Relaxed surfaces of Ni3In (P63/mmc)

Miller indices refer to the conventional cell with roughly a = 5.3 Å, c = 4.2 Å. A slab's termination, or an adsorbate's site, needn't be the most stable one. Unless it was free, the lattice is the bulk crystal's, which may come from another functional.

A (10-10) slab (4 In and 12 Ni atoms), relaxed in RPBE:
16
Lattice="4.2646 0 0 0 5.4097 0 0 0 22.182" pbc="T T F"
In 3.198 2.705 7.106
Ni 3.198 0 7.532
Ni 1.066 1.272 8.003
Ni 1.066 4.138 8.003
Ni 3.198 1.326 9.524
Ni 3.198 4.084 9.524
Ni 1.066 0 10.18
In 1.066 2.705 10.319
In 3.198 0 11.862
Ni 3.198 2.705 12.001
Ni 1.066 1.379 12.658
Ni 1.066 4.031 12.658
Ni 3.198 1.434 14.179
Ni 3.198 3.976 14.179
Ni 1.066 2.705 14.652
In 1.066 0 15.077

A (10-10) slab with H added as an adsorbate (1 H, 8 In and 24 Ni atoms, net moment 1 μB), relaxed in RPBE with the first 16 atoms held:
33
Lattice="4.2646 5.4097 0 -4.2646 5.4097 0 0 0 22.182" pbc="T T F"
In -1.066 2.705 5.856
In -1.066 8.115 5.856
Ni -1.066 5.41 6.282
Ni 3.198 5.41 6.282
Ni -3.198 4.138 6.753
Ni 1.066 4.138 6.753
Ni -3.198 6.682 6.753
Ni 1.066 6.682 6.753
Ni -1.066 4.084 8.274
Ni 3.198 4.084 8.274
Ni -1.066 6.736 8.274
Ni 3.198 6.736 8.274
Ni -3.198 5.41 8.93
Ni 1.066 5.41 8.93
In 1.066 2.705 9.069
In 1.066 8.115 9.069
In -1.069 5.405 10.615
In 3.196 5.415 10.615
Ni -1.066 2.705 10.741
Ni -1.066 8.115 10.733
Ni 1.063 1.383 11.408
Ni 1.062 4.027 11.408
Ni 1.063 6.801 11.407
Ni 1.063 9.429 11.406
Ni -1.056 6.85 12.909
Ni -1.056 9.38 12.909
Ni -1.05 1.424 12.958
Ni -1.05 3.987 12.958
Ni 1.111 2.705 13.42
Ni 1.055 8.115 13.457
In -3.193 5.412 13.813
In 1.071 5.408 13.813
H -1.572 2.706 13.938

A (10-10) slab with H added as an adsorbate (1 H, 8 In and 24 Ni atoms, net moment 0.7 μB), relaxed in RPBE with the first 16 atoms held:
33
Lattice="4.2646 5.4097 0 -4.2646 5.4097 0 0 0 22.182" pbc="T T F"
In -1.066 2.705 5.856
In -1.066 8.115 5.856
Ni -1.066 5.41 6.282
Ni 3.198 5.41 6.282
Ni -3.198 4.138 6.753
Ni 1.066 4.138 6.753
Ni -3.198 6.682 6.753
Ni 1.066 6.682 6.753
Ni -1.066 4.084 8.274
Ni 3.198 4.084 8.274
Ni -1.066 6.736 8.274
Ni 3.198 6.736 8.274
Ni -3.198 5.41 8.93
Ni 1.066 5.41 8.93
In 1.066 2.705 9.069
In 1.066 8.115 9.069
In -1.066 5.415 10.612
In 3.198 5.41 10.612
Ni -1.066 2.707 10.733
Ni -1.066 8.117 10.743
Ni 1.064 1.392 11.413
Ni 1.064 4.023 11.411
Ni 1.068 6.801 11.413
Ni 1.068 9.432 11.411
Ni -1.066 1.453 12.914
Ni -1.066 3.964 12.914
Ni -1.066 6.814 12.954
Ni -1.066 9.42 12.953
Ni 1.074 2.708 13.451
Ni 1.059 8.118 13.451
In -3.199 5.413 13.819
In 1.067 5.413 13.819
H -1.066 8.117 13.957
